Computed properties of Ba2BiSbO2Te3 (Cm)

This crystal was derived from Ba2Bi2O2Te3 (C2/m; itself a constructed crystal) by replacing 50% of the Bi by Sb in an ordered pattern.

How was it computed?
Structure relaxed by r2SCAN in our DFT code. Also run on that structure: the hybrid HSE06 (our DFT code). Relaxed separately: PBEsol (our DFT code).

Computing times, on virtual CPUs of a shared AMD EPYC server
Method | k-points | One run
r2SCAN (our DFT code) | 6×6×6 | 3.5 min on 1 CPU
PBEsol (our DFT code) | 6×6×6 | 2.2 min on 1 CPU
r2SCAN-L (VASP) | 6×6×6 | not given
r2SCAN+D3(BJ) (our DFT code) | 6×6×6 | 2.5 min on 1 CPU
HSE06 (our DFT code) | 3×3×3 | 68 s on 2 CPUs
DD-RSH-CAM (our DFT code) | 3×3×3 | 84 s on 2 CPUs
One run is the wall time to compute the 9-atom cell from scratch, at fixed geometry with those k-points, plus any analysis of its bands, orbitals and charges, which differs between methods. One run of DD-RSH-CAM (our DFT code) leaves out the run for its permittivity.

Spin-orbit coupling is left out of the properties listed below, though the crystal holds Bi, Sb and Te.

Where are the atoms?
{"space_group": "Cm (No. 8)", "abc_angstrom": [14.617, 4.38, 10.104], "angles": [90, 122.2, 90], "sites": [["O", "2a", 0.6875, 0, 0.3455], ["O", "2a", 0.3132, 0, 0.648], ["Te", "2a", 0.0022, 0, 0.0029], ["Te", "2a", 0.6356, 0, 0.7236], ["Te", "2a", 0.3573, 0, 0.2668], ["Ba", "2a", 0.8909, 0, 0.5986], ["Ba", "2a", 0.1122, 0, 0.4062], ["Sb", "2a", 0.6869, 0, 0.1505], ["Bi", "2a", 0.3141, 0, 0.8579]]}

What does the calculation predict?
Property | Method and value
Band gap (eV) | r2SCAN gives 1.20, HSE06 gives 1.40, PBEsol gives 0.95
Formation energy (eV/atom) | r2SCAN gives −1.547, PBEsol gives −1.408
Volume per atom (Å³) | r2SCAN gives 30.41, PBEsol gives 28.85
Bulk modulus (GPa) | PBEsol gives 35
Harmonic-mean electron mass (m_e) | r2SCAN gives 0.280
Harmonic-mean hole mass (m_e) | r2SCAN gives 0.30

In r2SCAN the valence edge is mainly Te p.

What is known of its stability?
At 0 K, r2SCAN finds no imaginary vibration at the zone centre.